Relaxed structures: Pm-3m VTc(100) on P42/mcm AgTaF6(001)

10 cells of VTc(100) on 4 of AgTaF6(001), with [03-1] along [100]; the film is strained by +4.3% and +4.3% in the plane and −1.6% along its normal. The learned potential PET-MAD placed the film on the substrate, for up to three pairs of terminations. DFT then relaxed up to 6 Å on each side of the interface, with the rest of the substrate held and the rest of the film rigid, and the same atoms of each slab alone.

The interface (16 Ag, 96 F, 16 Ta, 40 Tc and 40 V atoms), relaxed in r2SCAN+rVV10:
208
Lattice="9.9017 0 0 0 9.9017 0 0 0 43.2" pbc="T T F"
F 1.515 1.601 7.342
F 6.466 1.601 7.342
F 3.444 8.215 7.315
F 8.395 8.215 7.315
F 3.377 3.413 7.42
F 8.328 3.413 7.42
F 1.556 6.421 7.412
F 6.507 6.421 7.412
Ag 4.938 9.872 7.354
Ag 9.889 9.872 7.354
Ta 2.377 2.606 8.771
Ta 7.328 2.606 8.771
F 1.014 3.895 8.848
F 5.965 3.895 8.848
F 3.929 5.933 8.83
F 8.88 5.933 8.83
Ta 2.572 7.228 8.751
Ta 7.523 7.228 8.751
F 3.671 1.172 8.939
F 8.622 1.172 8.939
F 1.297 8.677 8.913
F 6.248 8.677 8.913
F 1.346 1.55 10.011
F 6.297 1.55 10.011
F 3.621 8.28 9.982
F 8.572 8.28 9.982
F 3.324 3.495 10.149
F 8.275 3.495 10.149
F 1.631 6.356 10.143
F 6.582 6.356 10.143
Ag 4.936 4.941 11.131
Ag 9.887 4.941 11.131
Ag 4.923 9.88 11.16
Ag 9.874 9.88 11.16
F 3.435 1.516 12.124
F 8.386 1.516 12.124
F 1.516 3.435 12.124
F 6.466 3.435 12.124
F 3.435 6.466 12.124
F 8.386 6.466 12.124
F 1.516 8.386 12.124
F 6.466 8.386 12.124
F 1.121 1.121 13.463
F 6.072 1.121 13.463
Ta 2.475 2.475 13.463
Ta 7.426 2.475 13.463
F 3.829 3.829 13.463
F 8.78 3.829 13.463
F 1.121 6.072 13.463
F 6.072 6.072 13.463
Ta 2.475 7.426 13.463
Ta 7.426 7.426 13.463
F 3.829 8.78 13.463
F 8.78 8.78 13.463
F 3.435 1.516 14.803
F 8.386 1.516 14.803
F 1.516 3.435 14.803
F 6.466 3.435 14.803
F 3.435 6.466 14.803
F 8.386 6.466 14.803
F 1.516 8.386 14.803
F 6.466 8.386 14.803
Ag 0 0 15.783
Ag 4.951 0 15.783
Ag 0 4.951 15.783
Ag 4.951 4.951 15.783
F 1.516 1.516 16.763
F 6.466 1.516 16.763
F 3.435 3.435 16.763
F 8.386 3.435 16.763
F 1.516 6.466 16.763
F 6.466 6.466 16.763
F 3.435 8.386 16.763
F 8.386 8.386 16.763
F 3.829 1.121 18.102
F 8.78 1.121 18.102
Ta 2.475 2.475 18.102
Ta 7.426 2.475 18.102
F 1.121 3.829 18.102
F 6.072 3.829 18.102
F 3.829 6.072 18.102
F 8.78 6.072 18.102
Ta 2.475 7.426 18.102
Ta 7.426 7.426 18.102
F 1.121 8.78 18.102
F 6.072 8.78 18.102
F 6.447 6.337 19.314
F 1.481 1.479 19.391
F 8.361 3.466 19.442
F 6.525 1.575 19.509
F 3.425 3.368 19.494
F 1.502 6.506 19.459
F 3.37 8.376 19.481
F 8.294 8.351 19.519
Ag 4.989 0.044 20.13
Ag 9.705 5.128 20.387
Ag 0.4 9.618 20.607
Ag 5.114 4.997 20.788
F 5.785 7.986 21.131
F 3.274 1.104 21.308
F 1.356 3.293 21.394
F 7.812 6.287 21.529
F 8.892 1.591 21.693
F 3.39 6.152 21.927
F 6.668 2.804 21.974
F 1.941 8.31 21.997
F 6.933 0.007 22.145
F 8.879 8.387 22.066
F 4.035 3.347 22.342
F 0.884 5.869 22.424
Ta 2.463 2.298 22.517
Ta 7.117 7.829 22.469
F 1.189 0.958 22.854
F 5.9 6.402 23.025
Ta 7.691 1.752 23.195
Ta 2.283 6.938 23.322
F 9.348 2.616 23.859
F 3.704 8.229 23.897
F 5.929 1.29 24.03
F 3.338 1.367 24.043
F 1.935 3.497 23.97
F 8.634 0.164 24.085
F 8.063 7.093 24.06
F 0.716 7.998 24.075
F 6.259 8.683 24.058
Ag 6.77 4.423 24.237
F 3.617 5.554 24.25
Ag 9.652 5.161 24.397
V 6.036 2.222 25.813
V 8.57 3.041 25.781
V 9.626 0.197 25.88
V 1.83 4.27 25.905
V 4.642 5.254 25.923
V 1.014 7.199 25.863
V 3.571 8.154 25.882
V 2.933 1.242 25.963
V 7.744 6.397 25.959
V 6.59 9.089 25.952
Tc 4.749 0.242 27.242
Tc 7.745 1.221 27.219
Tc 0.832 2.194 27.178
Tc 3.789 3.235 27.211
Tc 6.742 4.274 27.179
Tc 9.73 5.214 27.189
Tc 5.729 7.2 27.23
Tc 1.803 9.187 27.219
Tc 2.791 6.192 27.271
Tc 8.689 8.22 27.252
V 8.736 3.259 28.732
V 9.732 0.275 28.785
V 2.765 1.272 28.805
V 5.751 2.246 28.757
V 1.778 4.201 28.781
V 4.785 5.197 28.799
V 7.738 6.184 28.793
V 0.776 7.178 28.778
V 3.781 8.201 28.812
V 6.755 9.172 28.818
Tc 7.738 1.263 30.15
Tc 6.75 4.222 30.144
Tc 4.763 0.265 30.168
Tc 0.804 2.249 30.152
Tc 3.781 3.228 30.16
Tc 9.712 5.204 30.157
Tc 2.781 6.194 30.165
Tc 5.758 7.193 30.167
Tc 8.73 8.179 30.17
Tc 1.792 9.18 30.162
V 9.715 0.263 31.696
V 2.784 1.253 31.696
V 5.755 2.243 31.696
V 8.725 3.233 31.696
V 1.794 4.223 31.696
V 4.765 5.214 31.696
V 7.735 6.204 31.696
V 0.804 7.194 31.696
V 3.774 8.184 31.696
V 6.745 9.174 31.696
Tc 4.769 0.268 33.102
Tc 7.74 1.258 33.102
Tc 0.808 2.249 33.102
Tc 3.779 3.239 33.102
Tc 6.75 4.229 33.102
Tc 9.72 5.219 33.102
Tc 2.789 6.209 33.102
Tc 5.759 7.199 33.102
Tc 8.73 8.19 33.102
Tc 1.799 9.18 33.102
V 9.716 0.267 34.707
V 2.784 1.257 34.707
V 5.755 2.248 34.707
V 8.726 3.238 34.707
V 1.794 4.228 34.707
V 4.765 5.218 34.707
V 7.735 6.208 34.707
V 0.804 7.199 34.707
V 3.775 8.189 34.707
V 6.745 9.179 34.707
Tc 4.77 0.274 35.902
Tc 7.741 1.264 35.902
Tc 0.81 2.254 35.902
Tc 3.78 3.244 35.902
Tc 6.751 4.234 35.902
Tc 9.721 5.225 35.902
Tc 2.79 6.215 35.902
Tc 5.76 7.205 35.902
Tc 8.731 8.195 35.902
Tc 1.8 9.185 35.902

The strained slab of Pm-3m VTc(100) alone (40 Tc and 40 V atoms), relaxed in r2SCAN+rVV10:
80
Lattice="9.9017 0 0 0 9.9017 0 0 0 23.04" pbc="T T F"
V 9.735 0.306 6.553
V 2.803 1.296 6.553
V 5.774 2.287 6.553
V 8.744 3.277 6.553
V 1.813 4.267 6.553
V 4.784 5.257 6.553
V 7.754 6.247 6.553
V 0.823 7.237 6.553
V 3.793 8.228 6.553
V 6.764 9.218 6.553
Tc 4.782 0.308 7.765
Tc 7.752 1.298 7.765
Tc 0.821 2.289 7.765
Tc 3.792 3.279 7.765
Tc 6.762 4.269 7.765
Tc 9.733 5.259 7.765
Tc 2.802 6.249 7.765
Tc 5.772 7.239 7.765
Tc 8.743 8.23 7.765
Tc 1.811 9.22 7.765
V 9.733 0.308 9.352
V 2.802 1.298 9.352
V 5.772 2.289 9.352
V 8.743 3.279 9.352
V 1.812 4.269 9.352
V 4.782 5.259 9.352
V 7.753 6.249 9.352
V 0.821 7.239 9.352
V 3.792 8.23 9.352
V 6.762 9.22 9.352
Tc 4.782 0.308 10.716
Tc 7.752 1.298 10.716
Tc 0.821 2.288 10.716
Tc 3.792 3.278 10.716
Tc 6.762 4.269 10.716
Tc 9.733 5.259 10.716
Tc 2.801 6.249 10.716
Tc 5.772 7.239 10.716
Tc 8.742 8.229 10.716
Tc 1.811 9.219 10.716
V 9.732 0.307 12.253
V 2.801 1.298 12.253
V 5.772 2.288 12.253
V 8.742 3.278 12.253
V 1.811 4.268 12.253
V 4.782 5.258 12.253
V 7.752 6.248 12.253
V 0.821 7.239 12.253
V 3.791 8.229 12.253
V 6.762 9.219 12.253
Tc 4.786 0.313 13.659
Tc 7.757 1.303 13.659
Tc 0.825 2.293 13.659
Tc 3.796 3.283 13.659
Tc 6.766 4.274 13.659
Tc 9.737 5.264 13.659
Tc 2.806 6.254 13.659
Tc 5.776 7.244 13.659
Tc 8.747 8.234 13.659
Tc 1.816 9.224 13.659
V 9.732 0.312 15.264
V 2.801 1.302 15.264
V 5.772 2.292 15.264
V 8.742 3.282 15.264
V 1.811 4.272 15.264
V 4.782 5.263 15.264
V 7.752 6.253 15.264
V 0.821 7.243 15.264
V 3.792 8.233 15.264
V 6.762 9.223 15.264
Tc 4.787 0.318 16.459
Tc 7.758 1.308 16.459
Tc 0.827 2.299 16.459
Tc 3.797 3.289 16.459
Tc 6.768 4.279 16.459
Tc 9.738 5.269 16.459
Tc 2.807 6.259 16.459
Tc 5.777 7.25 16.459
Tc 8.748 8.24 16.459
Tc 1.817 9.23 16.459

The interface (16 Ag, 96 F, 16 Ta, 40 Tc and 40 V atoms), relaxed in r2SCAN+rVV10:
208
Lattice="9.9017 0 0 0 9.9017 0 0 0 43.2" pbc="T T F"
F 1.515 1.601 7.102
F 6.466 1.601 7.102
F 3.444 8.215 7.074
F 8.395 8.215 7.074
Ag 4.938 9.872 7.114
Ag 9.889 9.872 7.114
F 3.377 3.413 7.179
F 8.328 3.413 7.179
F 1.556 6.421 7.171
F 6.507 6.421 7.171
Ta 2.377 2.606 8.531
Ta 7.328 2.606 8.531
Ta 2.572 7.228 8.511
Ta 7.523 7.228 8.511
F 1.014 3.895 8.607
F 5.965 3.895 8.607
F 3.929 5.933 8.589
F 8.88 5.933 8.589
F 3.671 1.172 8.698
F 8.622 1.172 8.698
F 1.297 8.677 8.672
F 6.248 8.677 8.672
F 3.621 8.28 9.741
F 8.572 8.28 9.741
F 1.346 1.55 9.771
F 6.297 1.55 9.771
F 3.324 3.495 9.908
F 8.275 3.495 9.908
F 1.631 6.356 9.903
F 6.582 6.356 9.903
Ag 4.936 4.941 10.89
Ag 9.887 4.941 10.89
Ag 4.923 9.88 10.92
Ag 9.874 9.88 10.92
F 3.435 1.516 11.884
F 8.386 1.516 11.884
F 1.516 3.435 11.884
F 6.466 3.435 11.884
F 3.435 6.466 11.884
F 8.386 6.466 11.884
F 1.516 8.386 11.884
F 6.466 8.386 11.884
F 1.121 1.121 13.223
F 6.072 1.121 13.223
Ta 2.475 2.475 13.223
Ta 7.426 2.475 13.223
F 3.829 3.829 13.223
F 8.78 3.829 13.223
F 1.121 6.072 13.223
F 6.072 6.072 13.223
Ta 2.475 7.426 13.223
Ta 7.426 7.426 13.223
F 3.829 8.78 13.223
F 8.78 8.78 13.223
F 3.435 1.516 14.562
F 8.386 1.516 14.562
F 1.516 3.435 14.562
F 6.466 3.435 14.562
F 3.435 6.466 14.562
F 8.386 6.466 14.562
F 1.516 8.386 14.562
F 6.466 8.386 14.562
Ag 0 0 15.542
Ag 4.951 0 15.542
Ag 0 4.951 15.542
Ag 4.951 4.951 15.542
F 1.516 1.516 16.522
F 6.466 1.516 16.522
F 3.435 3.435 16.522
F 8.386 3.435 16.522
F 1.516 6.466 16.522
F 6.466 6.466 16.522
F 3.435 8.386 16.522
F 8.386 8.386 16.522
F 3.829 1.121 17.861
F 8.78 1.121 17.861
Ta 2.475 2.475 17.861
Ta 7.426 2.475 17.861
F 1.121 3.829 17.861
F 6.072 3.829 17.861
F 3.829 6.072 17.861
F 8.78 6.072 17.861
Ta 2.475 7.426 17.861
Ta 7.426 7.426 17.861
F 1.121 8.78 17.861
F 6.072 8.78 17.861
F 6.458 1.537 19.201
F 3.422 3.446 19.201
F 8.357 3.508 19.163
F 6.497 6.392 19.162
F 1.531 6.454 19.202
F 8.394 8.359 19.206
F 1.586 1.53 19.254
F 3.369 8.369 19.253
Ag 4.648 0.264 20.174
Ag 4.947 4.975 20.236
Ag 9.871 4.963 20.234
Ag 0.272 9.66 20.173
F 8.658 1.618 20.907
F 6.163 8.298 20.895
F 6.444 3.423 21.259
F 8.37 6.488 21.28
F 3.836 2.227 21.627
F 1.065 7.678 21.618
F 1.6 3.791 21.652
F 3.308 6.124 21.663
F 6.274 0.871 21.901
F 8.539 9.046 21.905
F 1.467 1.053 21.971
F 3.425 8.866 21.965
Ta 7.526 2.222 22.302
Ta 7.283 7.7 22.304
F 8.707 3.755 22.432
F 6.098 6.168 22.431
Ta 2.377 2.493 22.809
Ta 2.521 7.426 22.808
F 6.289 8.695 23.55
F 8.507 1.227 23.558
F 6.466 2.732 23.838
F 3.31 3.854 23.802
F 1.586 6.066 23.803
F 8.332 7.198 23.851
F 0.883 2.61 24.018
F 4.013 7.318 24.02
F 3.155 1.255 24.069
F 1.736 8.664 24.064
Ag 8.806 4.56 24.695
Ag 5.985 5.364 24.696
Tc 0.094 2.471 26.234
Tc 6.855 3.262 26.234
Tc 3.806 4.35 26.236
Tc 1.084 5.577 26.234
Tc 7.937 6.66 26.235
Tc 4.794 7.454 26.235
Tc 5.937 0.535 26.339
Tc 2.982 1.436 26.303
Tc 1.903 8.491 26.302
Tc 8.85 9.391 26.338
V 8.859 4.46 27.435
V 5.909 5.473 27.436
V 0.972 0.484 27.522
V 7.945 1.492 27.514
V 4.84 2.523 27.521
V 1.888 3.475 27.507
V 2.981 6.457 27.508
V 0.031 7.409 27.522
V 6.83 8.438 27.513
V 3.899 9.446 27.523
Tc 6.898 3.503 29.047
Tc 7.875 6.427 29.048
Tc 5.901 0.523 29.095
Tc 2.915 1.511 29.111
Tc 9.849 2.501 29.072
Tc 3.933 4.487 29.07
Tc 0.939 5.444 29.07
Tc 4.925 7.43 29.072
Tc 1.957 8.42 29.111
Tc 8.873 9.407 29.095
V 7.885 1.505 30.449
V 8.865 4.476 30.431
V 5.909 5.454 30.431
V 6.889 8.425 30.449
V 0.947 0.509 30.464
V 4.919 2.496 30.456
V 1.932 3.489 30.456
V 2.941 6.442 30.456
V 9.855 7.434 30.456
V 3.925 9.421 30.464
Tc 5.902 0.509 31.992
Tc 2.931 1.499 31.992
Tc 9.862 2.489 31.992
Tc 6.892 3.479 31.992
Tc 3.921 4.47 31.992
Tc 0.951 5.46 31.992
Tc 7.882 6.45 31.992
Tc 4.912 7.44 31.992
Tc 1.941 8.43 31.992
Tc 8.872 9.42 31.992
V 0.953 0.505 33.377
V 7.884 1.495 33.377
V 4.913 2.486 33.377
V 1.943 3.476 33.377
V 8.874 4.466 33.377
V 5.904 5.456 33.377
V 2.933 6.446 33.377
V 9.864 7.436 33.377
V 6.894 8.427 33.377
V 3.923 9.417 33.377
Tc 5.903 0.505 34.974
Tc 2.932 1.495 34.974
Tc 9.864 2.485 34.974
Tc 6.893 3.475 34.974
Tc 3.923 4.466 34.974
Tc 0.952 5.456 34.974
Tc 7.883 6.446 34.974
Tc 4.913 7.436 34.974
Tc 1.942 8.426 34.974
Tc 8.873 9.416 34.974
V 0.957 0.51 36.14
V 7.888 1.5 36.14
V 4.917 2.49 36.14
V 1.947 3.48 36.14
V 8.878 4.47 36.14
V 5.907 5.461 36.14
V 2.937 6.451 36.14
V 9.868 7.441 36.14
V 6.898 8.431 36.14
V 3.927 9.421 36.14

The strained slab of Pm-3m VTc(100) alone (40 Tc and 40 V atoms), relaxed in r2SCAN+rVV10:
80
Lattice="9.9017 0 0 0 9.9017 0 0 0 23.04" pbc="T T F"
Tc 5.932 0.481 6.618
Tc 2.96 1.472 6.62
Tc 9.889 2.462 6.619
Tc 6.922 3.452 6.619
Tc 3.952 4.442 6.619
Tc 0.979 5.433 6.619
Tc 7.91 6.423 6.619
Tc 4.942 7.413 6.619
Tc 1.971 8.403 6.62
Tc 8.902 9.392 6.619
V 0.943 0.515 7.81
V 7.875 1.504 7.811
V 4.906 2.496 7.811
V 1.934 3.487 7.81
V 8.864 4.476 7.81
V 5.896 5.466 7.81
V 2.925 6.456 7.81
V 9.855 7.446 7.81
V 6.885 8.437 7.811
V 3.916 9.428 7.81
Tc 5.9 0.511 9.402
Tc 2.93 1.501 9.402
Tc 9.861 2.491 9.402
Tc 6.89 3.481 9.402
Tc 3.92 4.472 9.402
Tc 0.949 5.461 9.402
Tc 7.88 6.452 9.402
Tc 4.91 7.442 9.402
Tc 1.939 8.432 9.402
Tc 8.871 9.422 9.402
V 0.946 0.508 10.766
V 7.877 1.498 10.766
V 4.907 2.488 10.766
V 1.936 3.478 10.766
V 8.868 4.468 10.766
V 5.897 5.459 10.766
V 2.926 6.449 10.766
V 9.858 7.439 10.766
V 6.887 8.429 10.766
V 3.917 9.419 10.766
Tc 5.898 0.507 12.312
Tc 2.928 1.497 12.312
Tc 9.859 2.487 12.312
Tc 6.888 3.478 12.312
Tc 3.918 4.468 12.312
Tc 0.947 5.458 12.312
Tc 7.878 6.448 12.312
Tc 4.908 7.438 12.312
Tc 1.937 8.428 12.312
Tc 8.869 9.418 12.312
V 0.949 0.503 13.697
V 7.88 1.494 13.697
V 4.91 2.484 13.697
V 1.939 3.474 13.697
V 8.87 4.464 13.697
V 5.9 5.454 13.697
V 2.929 6.444 13.697
V 9.861 7.434 13.697
V 6.89 8.425 13.697
V 3.92 9.415 13.697
Tc 5.899 0.503 15.295
Tc 2.929 1.493 15.295
Tc 9.86 2.483 15.295
Tc 6.889 3.474 15.295
Tc 3.919 4.464 15.295
Tc 0.948 5.454 15.295
Tc 7.88 6.444 15.295
Tc 4.909 7.434 15.295
Tc 1.939 8.424 15.295
Tc 8.87 9.415 15.295
V 0.953 0.508 16.46
V 7.884 1.498 16.46
V 4.914 2.488 16.46
V 1.943 3.478 16.46
V 8.874 4.468 16.46
V 5.904 5.459 16.46
V 2.933 6.449 16.46
V 9.865 7.439 16.46
V 6.894 8.429 16.46
V 3.924 9.419 16.46
